Relaxed surfaces of ThGeO4 (I41/amd)

Miller indices refer to the conventional cell with roughly a = 7.2 Å, c = 6.5 Å. A slab's termination, or an adsorbate's site, needn't be the most stable one. Unless it was free, the lattice is the bulk crystal's, which may come from another functional.

A (100) slab (6 Ge, 24 O and 6 Th atoms), relaxed in r2SCAN:
36
Lattice="6.556 0 0 0 7.2582 0 0 0 25.5174" pbc="T T F"
O 0.467 1.815 7.899
O 6.089 5.444 7.899
O 4.522 0.519 9.032
Ge 5.729 1.815 9.046
O 4.522 3.11 9.032
O 2.034 4.148 9.032
Ge 0.827 5.444 9.046
O 2.034 6.739 9.032
Th 2.346 1.815 9.174
Th 4.21 5.444 9.174
O 0.255 1.815 10.483
O 6.301 5.444 10.483
O 2.897 1.815 11.435
O 3.659 5.444 11.435
O 5.216 0.488 12.759
Th 0.767 1.815 12.759
Ge 4.063 1.815 12.759
O 5.216 3.141 12.759
O 1.34 4.117 12.759
Ge 2.493 5.444 12.759
Th 5.789 5.444 12.759
O 1.34 6.77 12.759
O 2.897 1.815 14.082
O 3.659 5.444 14.082
O 0.255 1.815 15.034
O 6.301 5.444 15.034
Th 2.346 1.815 16.343
Th 4.21 5.444 16.343
O 4.522 0.519 16.485
Ge 5.729 1.815 16.471
O 4.522 3.11 16.485
O 2.034 4.148 16.485
Ge 0.827 5.444 16.471
O 2.034 6.739 16.485
O 0.467 1.815 17.618
O 6.089 5.444 17.618

A (310) slab (10 Ge, 40 O and 10 Th atoms), relaxed in r2SCAN:
60
Lattice="6.556 0 0 -3.278 11.4763 0 0 0 28.4524" pbc="T T F"
O 3.912 7.254 7.899
O 1.156 8.458 8.479
Ge 2.527 7.474 8.949
O 2.902 3.576 9.037
Th -0.745 7.397 9.141
O 1.431 6.117 9.428
O -1.164 5.2 9.692
Ge 4.173 3.976 10.133
O 3.759 0.135 10.203
Th 1.023 3.999 10.25
O 3.589 7.952 10.332
O 5.371 2.744 10.533
O 1.27 1.749 10.85
Ge 2.467 0.526 11.284
O -0.315 8.154 11.261
Th 5.637 0.59 11.406
O 3.093 4.421 11.496
O -2.022 10.764 11.649
O 1.977 9.869 12.159
O 0.418 4.738 12.388
Ge 0.829 8.597 12.529
Th 4.092 8.613 12.491
O 3.533 1.015 12.639
O 1.991 7.345 12.939
O 4.645 6.408 13.216
O 6.168 1.308 13.546
Ge -0.762 5.148 13.638
Th 2.537 5.165 13.651
O -0.354 9.029 13.747
O 4.634 3.898 14.069
O 1.922 2.988 14.383
O 3.632 9.333 14.706
Ge 0.762 1.738 14.815
Th 4.019 1.72 14.802
O 0.388 5.577 14.906
O 1.911 0.478 15.236
O 1.287 11.017 15.514
O 3.023 5.871 15.814
Ge 2.449 9.765 15.923
Th -0.814 9.749 15.961
O -0.418 2.147 16.064
O 1.301 8.493 16.294
O -1.256 7.598 16.803
O 3.463 2.465 16.956
Th 0.919 6.296 17.046
Ge 4.089 6.359 17.169
O 3.593 10.208 17.192
O -1.27 5.137 17.602
O 1.185 4.141 17.919
O -0.311 10.41 18.12
Th 5.533 2.887 18.202
O 2.797 6.75 18.249
Ge 2.383 2.91 18.319
O 1.164 1.685 18.76
O 5.125 0.768 19.025
Th -2.533 10.965 19.312
O 3.654 3.31 19.415
Ge 0.751 10.888 19.503
O 2.122 9.904 19.973
O -0.634 11.108 20.553
